Relaxed surfaces of NiSnF6 (R-3)

Miller indices refer to the conventional cell with roughly a = 5.1 Å, c = 13.8 Å. A slab's termination, or an adsorbate's site, needn't be the most stable one. Unless it was free, the lattice is the bulk crystal's, which may come from another functional.

A (01-12) slab (36 F, 6 Ni and 6 Sn atoms), relaxed in r2SCAN+U:
48
Lattice="5.0871 0 0 0 10.9471 0 0 0 25.405" pbc="T T F"
F 0.677 4.926 7.151
F 0.677 10.399 7.151
F 4.057 1.276 8.457
F 3.449 4.009 8.5
F 4.057 6.75 8.457
F 3.449 9.483 8.5
Sn 5.074 5.09 8.91
Sn 5.074 10.563 8.91
Ni 2.552 2.372 9.076
Ni 2.552 7.845 9.076
F 1.556 0.731 9.453
F 0.928 3.411 9.47
F 1.556 6.204 9.453
F 0.928 8.884 9.47
F 4.448 5.27 10.789
F 4.448 10.744 10.789
F 3.28 2.548 10.886
F 3.28 8.021 10.886
F 0.952 1.687 12.196
F 1.619 4.405 12.2
F 0.952 7.16 12.196
F 1.619 9.879 12.2
Ni 0 0 12.703
Sn 2.544 2.737 12.703
Ni 0 5.474 12.703
Sn 2.544 8.21 12.703
F 3.468 1.068 13.206
F 4.135 3.787 13.209
F 3.468 6.542 13.205
F 4.135 9.26 13.209
F 1.807 2.926 14.519
F 1.807 8.399 14.519
F 0.639 0.203 14.616
F 0.639 5.677 14.616
F 4.16 2.063 15.935
F 4.16 7.536 15.935
F 3.531 4.743 15.952
F 3.531 10.216 15.952
Ni 2.535 3.102 16.329
Ni 2.535 8.575 16.329
Sn 0.013 0.384 16.495
Sn 0.013 5.857 16.495
F 1.638 1.465 16.905
F 1.03 4.197 16.948
F 1.638 6.938 16.905
F 1.03 9.671 16.948
F 4.41 0.548 18.254
F 4.41 6.021 18.254

A (01-12) slab (36 F, 6 Ni and 6 Sn atoms), relaxed in r2SCAN+U with the first 16 atoms held:
48
Lattice="5.0871 0 0 0 10.9471 0 0 0 24.0865" pbc="T T F"
F 0.94 1.696 10.862
F 1.619 4.409 10.858
F 0.94 7.17 10.862
F 1.619 9.882 10.858
Ni 0 0 11.356
Sn 2.544 2.737 11.356
Ni 0 5.474 11.356
Sn 2.544 8.21 11.356
F 3.468 1.065 11.855
F 4.147 3.777 11.85
F 3.468 6.538 11.855
F 4.147 9.251 11.85
F 0.679 0.191 13.229
F 1.864 2.918 13.201
F 0.679 5.665 13.229
F 1.864 8.392 13.201
F 4.034 1.307 6.98
F 3.334 3.997 7
F 4.034 6.781 6.98
F 3.334 9.471 7
Sn 5.016 5.063 7.566
Sn 5.016 10.537 7.566
Ni 2.55 2.355 7.724
Ni 2.55 7.828 7.724
F 1.613 0.669 7.982
F 0.852 3.295 8.031
F 1.613 6.142 7.982
F 0.852 8.769 8.031
F 4.402 5.285 9.414
F 4.402 10.759 9.414
F 3.265 2.572 9.504
F 3.265 8.046 9.504
F 4.108 1.991 14.429
F 3.531 4.702 14.435
F 4.108 7.465 14.429
F 3.531 10.175 14.435
Sn 5.062 0.352 15.1
Ni 2.607 3.093 15.1
Sn 5.062 5.825 15.1
Ni 2.607 8.566 15.101
F 1.599 1.445 15.458
F 0.999 4.158 15.47
F 1.6 6.919 15.458
F 0.998 9.631 15.47
F 3.277 3.24 16.725
F 3.277 8.713 16.726
F 4.324 0.523 16.826
F 4.324 5.996 16.826
